Relaxed structures from a DFT study of a vacancy of B next to a vacancy of N in BN (F-43m)

They can include metastable forms, forms that only their symmetry keeps from distorting, and reference structures, such as a clean host or a free molecule. Many lattices were held, and may come from another functional. Learned potentials proposed many of the starting structures, and made any amorphous part.

A supercell with the defect (107 B and 107 N atoms, charge +1, net moment 1 μB), relaxed in HSE06:
214
Lattice="0 10.8294 0 -10.8294 0 0 0 0 10.8294" pbc="T T T"
B -3.621 0.01 0.011
B -0.014 0.032 0.034
B -9.022 1.808 -0.001
B -5.418 1.81 0
B -1.814 1.817 0.01
B -10.828 3.609 0.003
B -10.802 7.224 0.01
B -8.988 8.999 0
B -5.421 9.027 0.006
B -1.834 9.047 0.036
B -7.216 10.826 0.004
N -9.928 0.906 0.907
N -6.315 0.907 0.903
N -2.708 0.906 0.907
N -8.122 2.707 0.9
N -4.512 2.711 0.901
N -0.905 2.708 0.905
N -9.929 4.503 0.911
N -6.319 4.516 0.898
N -2.708 4.515 0.899
N -8.125 6.32 0.902
N -4.513 6.321 0.897
N -0.907 6.32 0.906
N -9.926 8.125 0.909
N -6.306 8.128 0.916
N -2.707 8.125 0.904
N -8.124 9.947 0.921
N -4.509 9.932 0.908
N -0.906 9.933 0.911
B -9.015 0.004 1.81
B -5.413 0.005 1.806
B -1.81 0.007 1.817
B -7.216 1.809 1.801
B -3.613 1.81 1.807
B -0.001 1.809 1.811
B -9.021 3.608 1.805
B -5.417 3.615 1.799
B -1.808 3.611 1.803
B -10.828 5.41 1.805
B -7.221 5.422 1.797
B -3.616 5.416 1.797
B -9.019 7.216 1.8
B -5.417 7.226 1.801
B -1.806 7.219 1.807
B -10.821 9.021 1.809
B -7.213 9.029 1.802
B -3.614 9.029 1.812
N -8.119 0.908 2.71
N -4.508 0.904 2.71
N -0.901 0.901 2.714
N -9.927 2.705 2.709
N -6.315 2.71 2.704
N -2.707 2.706 2.708
N -8.122 4.514 2.707
N -4.512 4.513 2.703
N -0.905 4.509 2.706
N -9.928 6.316 2.708
N -6.318 6.319 2.707
N -2.709 6.316 2.704
N -8.12 8.124 2.708
N -4.507 8.123 2.712
N -0.902 8.122 2.709
N -9.925 9.928 2.711
N -6.311 9.931 2.711
N -2.704 9.927 2.715
B -7.207 0.008 3.6
B -3.607 0 3.613
B -9.016 1.809 3.605
B -5.41 1.808 3.606
B -1.805 1.802 3.612
B -7.216 3.612 3.604
B -3.613 3.607 3.604
B -0.001 3.603 3.605
B -9.022 5.415 3.606
B -5.418 5.413 3.604
B -1.814 5.404 3.597
B -7.22 7.219 3.606
B -3.615 7.214 3.605
B 0 7.215 3.598
B -9.018 9.024 3.598
B -5.408 9.027 3.608
B -1.802 9.021 3.611
B -10.825 10.826 3.61
N -9.923 0.9 4.514
N -6.31 0.903 4.511
N -2.701 0.896 4.518
N -8.119 2.704 4.506
N -4.508 2.704 4.51
N -0.901 2.7 4.513
N -9.928 4.507 4.508
N -6.315 4.511 4.507
N -2.708 4.506 4.508
N -8.127 6.321 4.517
N -4.511 6.315 4.507
N -0.908 6.309 4.504
N -9.926 8.121 4.508
N -6.314 8.122 4.512
N -2.705 8.118 4.516
N -8.114 9.931 4.507
N -4.505 9.925 4.517
N -0.893 9.918 4.524
B -8.995 0.03 5.384
B -5.403 0.003 5.412
B -10.825 1.804 5.418
B -7.207 1.814 5.406
B -3.607 1.8 5.414
B -9.015 3.604 5.41
B -5.413 3.608 5.41
B -1.81 3.596 5.407
B -7.216 5.41 5.417
B -3.621 5.403 5.404
B -0.014 5.38 5.382
B -9.031 7.225 5.403
B -5.416 7.21 5.417
B -1.836 7.19 5.382
B -10.815 9.011 5.401
B -7.188 9.037 5.389
B -3.612 9.019 5.421
B -1.8 10.823 5.42
N -8.114 0.907 6.312
N -4.505 0.897 6.319
N -0.893 0.89 6.326
N -9.925 2.703 6.315
N -6.311 2.703 6.312
N -2.704 2.699 6.317
N -8.124 4.493 6.297
N -4.509 4.506 6.312
N -0.906 4.503 6.31
N -9.932 6.322 6.318
N -6.31 6.316 6.305
N -2.712 6.309 6.312
N -8.137 8.124 6.328
N -4.513 8.118 6.32
N -0.882 8.112 6.335
N -9.918 9.909 6.335
N -6.311 9.928 6.315
N -2.696 9.916 6.328
B -0.185 7.004 7.019
B -8.812 9.214 7.029
B -10.815 0.013 7.232
B -7.188 0.025 7.206
B -9.018 1.816 7.219
B -5.408 1.806 7.217
B -1.802 1.803 7.222
B -10.821 3.605 7.222
B -7.213 3.612 7.215
B -3.614 3.602 7.214
B -8.988 5.413 7.245
B -5.421 5.409 7.217
B -1.834 5.378 7.197
B -3.624 7.212 7.221
B -5.423 9.011 7.233
B -1.816 9.01 7.234
B -3.612 10.822 7.225
B -7.243 7.182 7.264
N -9.926 0.906 8.123
N -6.314 0.902 8.121
N -2.705 0.898 8.125
N -8.12 2.706 8.12
N -4.507 2.702 8.12
N -0.902 2.705 8.122
N -9.926 4.505 8.119
N -6.306 4.498 8.116
N -2.707 4.51 8.119
N -8.092 6.251 8.056
N -4.513 6.315 8.12
N -0.883 6.329 8.116
N -6.327 8.114 8.129
N -2.707 8.119 8.124
N -8.137 9.916 8.119
N -4.513 9.923 8.125
N -0.882 9.908 8.132
B -9.031 0.011 9.019
B -7.22 1.808 9.025
B -3.615 1.809 9.029
B 0 1.816 9.029
B -9.019 3.614 9.027
B -5.417 3.612 9.018
B -1.806 3.606 9.025
B -10.802 5.404 9.019
B -7.251 5.441 8.996
B -3.617 5.417 9.022
B -5.431 7.215 9.028
B -1.813 7.227 9.016
B -3.624 9.023 9.031
B -5.416 10.827 9.033
B -1.836 0.032 9.053
B -7.243 8.979 9.061
B -0.185 9.224 9.239
N -8.127 0.897 9.922
N -4.511 0.907 9.929
N -0.908 0.91 9.935
N -9.928 2.706 9.928
N -6.318 2.707 9.924
N -2.709 2.71 9.927
N -8.125 4.512 9.923
N -4.513 4.517 9.923
N -0.907 4.508 9.924
N -6.328 6.324 9.919
N -2.698 6.324 9.919
N -4.512 8.124 9.928
N -0.883 8.127 9.915
N -9.931 9.925 9.921
N -6.31 9.938 9.928
N -2.712 9.932 9.935
N -10.006 6.232 10.011
N -8.092 8.188 9.992
B -7.221 3.617 10.822
B -3.616 3.616 10.828
B -9.01 5.417 10.827
B -5.43 5.426 10.818
B -1.803 5.415 10.828
B -7.251 7.248 10.802
B -3.617 7.222 10.826

A supercell with the defect (107 B and 107 N atoms, charge +1, net moment 3 μB), relaxed in HSE06:
214
Lattice="0 10.8294 0 -10.8294 0 0 0 0 10.8294" pbc="T T T"
B -3.607 0.004 0.004
B -9.045 1.801 0
B -5.413 1.804 0
B -1.802 1.802 0.007
B -7.219 3.611 0
B -3.612 3.612 0.001
B -0.003 3.608 0.004
B -9.024 5.409 0.002
B -5.412 5.412 0.002
B -1.804 5.414 0
B -7.201 7.202 0.012
B -3.61 7.22 0
B -5.408 9.025 0.002
B -1.801 9.046 0
B -8.91 8.911 0.104
N -6.323 0.899 0.898
N -2.709 0.904 0.904
N -8.118 2.71 0.901
N -4.514 2.707 0.902
N -0.903 2.709 0.904
N -9.926 4.513 0.903
N -6.316 4.512 0.903
N -2.706 4.515 0.902
N -8.12 6.316 0.904
N -4.511 6.317 0.903
N -0.898 6.324 0.898
N -9.925 8.137 0.886
N -6.315 8.12 0.904
N -2.709 8.119 0.901
N -8.136 9.926 0.886
N -4.512 9.927 0.903
N -9.868 0.973 0.973
N -0.972 9.869 0.973
B -9.045 0 1.801
B -5.413 0 1.804
B -1.802 0.008 1.803
B -7.22 1.805 1.805
B -3.609 1.806 1.805
B -0.007 1.803 1.802
B -9.024 3.61 1.808
B -5.413 3.609 1.806
B -1.804 3.61 1.805
B -7.215 5.41 1.81
B -3.608 5.414 1.806
B 0 5.414 1.804
B -9.013 7.206 1.82
B -5.409 7.215 1.81
B -1.804 7.221 1.805
B -7.205 9.014 1.82
B -3.609 9.025 1.808
B 0 9.046 1.801
N -8.118 0.902 2.71
N -4.514 0.902 2.707
N -0.903 0.904 2.709
N -9.925 2.716 2.716
N -6.317 2.707 2.707
N -2.707 2.708 2.708
N -8.12 4.513 2.709
N -4.511 4.512 2.707
N -0.902 4.515 2.707
N -9.925 6.319 2.706
N -6.316 6.317 2.709
N -2.706 6.318 2.707
N -8.121 8.121 2.708
N -4.512 8.121 2.708
N -0.901 8.119 2.71
N -9.927 9.928 2.706
N -6.318 9.926 2.706
N -2.715 9.926 2.716
B -7.219 0.001 3.611
B -3.612 0.002 3.612
B -0.003 0.004 3.608
B -9.024 1.808 3.61
B -5.413 1.806 3.608
B -1.804 1.805 3.61
B -7.217 3.61 3.61
B -3.609 3.61 3.609
B -0.001 3.613 3.612
B -9.022 5.413 3.612
B -5.412 5.413 3.611
B -1.805 5.414 3.608
B -7.215 7.216 3.615
B -3.609 7.218 3.61
B 0 7.22 3.611
B -9.027 9.027 3.611
B -5.412 9.023 3.612
B -1.807 9.025 3.61
N -9.926 0.903 4.513
N -6.316 0.903 4.512
N -2.706 0.902 4.515
N -8.12 2.709 4.513
N -4.511 2.708 4.512
N -0.902 2.707 4.515
N -9.926 4.515 4.514
N -6.316 4.513 4.513
N -2.707 4.512 4.512
N -8.122 6.319 4.514
N -4.512 6.317 4.513
N -0.902 6.317 4.512
N -9.926 8.123 4.512
N -6.318 8.122 4.514
N -2.708 8.121 4.513
N -8.122 9.927 4.512
N -4.514 9.927 4.514
N -0.902 9.927 4.513
B -9.024 0.002 5.408
B -5.412 0.002 5.412
B -1.804 0 5.414
B -7.215 1.81 5.409
B -3.608 1.806 5.414
B 0 1.804 5.414
B -9.022 3.613 5.413
B -5.412 3.611 5.413
B -1.805 3.609 5.414
B -7.218 5.416 5.415
B -3.61 5.413 5.413
B -0.001 5.412 5.412
B -9.024 7.221 5.413
B -5.415 7.219 5.415
B -1.809 7.215 5.409
B -7.22 9.025 5.413
B -3.612 9.023 5.413
B -0.001 9.025 5.408
N -8.12 0.904 6.316
N -4.511 0.903 6.316
N -0.898 0.898 6.323
N -9.925 2.707 6.319
N -6.316 2.709 6.316
N -2.706 2.707 6.317
N -8.122 4.514 6.318
N -4.512 4.513 6.317
N -0.902 4.512 6.317
N -9.927 6.317 6.317
N -6.319 6.319 6.319
N -2.708 6.317 6.316
N -8.125 8.125 6.321
N -4.514 8.122 6.318
N -0.904 8.12 6.316
N -9.926 9.927 6.317
N -6.317 9.928 6.317
N -2.706 9.926 6.319
B -7.201 0.012 7.201
B -3.61 0.001 7.219
B -9.013 1.82 7.206
B -5.409 1.81 7.215
B -1.804 1.805 7.221
B -7.216 3.615 7.216
B -3.609 3.61 7.218
B 0 3.611 7.22
B -9.025 5.413 7.22
B -5.415 5.416 7.219
B -1.809 5.409 7.215
B -7.22 7.221 7.22
B -3.614 7.216 7.216
B -0.012 7.202 7.201
B -9.027 9.028 7.209
B -5.413 9.025 7.22
B -1.819 9.014 7.206
B -10.824 10.824 7.215
N -9.925 0.886 8.136
N -6.315 0.904 8.12
N -2.709 0.901 8.119
N -8.121 2.708 8.121
N -4.512 2.709 8.121
N -0.901 2.71 8.119
N -9.926 4.512 8.123
N -6.318 4.514 8.122
N -2.708 4.513 8.121
N -8.125 6.321 8.125
N -4.514 6.319 8.122
N -0.904 6.316 8.12
N -9.926 8.127 8.127
N -6.321 8.125 8.125
N -2.708 8.121 8.121
N -8.126 9.927 8.127
N -4.512 9.927 8.123
N -0.886 9.926 8.136
B -8.91 0.105 8.911
B -0.104 8.911 8.911
B -5.408 0.002 9.024
B -1.8 0 9.045
B -7.205 1.82 9.014
B -3.609 1.808 9.025
B 0 1.801 9.046
B -9.027 3.611 9.027
B -5.412 3.613 9.022
B -1.807 3.61 9.025
B -7.22 5.413 9.025
B -3.612 5.413 9.022
B -0.002 5.409 9.024
B -9.027 7.209 9.028
B -5.413 7.221 9.025
B -1.819 7.206 9.014
B -7.208 9.028 9.028
B -3.61 9.027 9.027
N -8.136 0.886 9.926
N -4.512 0.903 9.927
N -0.972 0.972 9.87
N -9.927 2.706 9.928
N -6.318 2.707 9.926
N -2.715 2.716 9.926
N -8.122 4.512 9.927
N -4.514 4.515 9.926
N -0.902 4.513 9.927
N -9.926 6.317 9.926
N -6.317 6.317 9.927
N -2.706 6.319 9.926
N -8.126 8.127 9.927
N -4.512 8.123 9.927
N -0.886 8.137 9.926
N -6.316 9.927 9.926
N -2.706 9.928 9.928
B -10.824 7.216 10.824
B -7.215 10.825 10.824
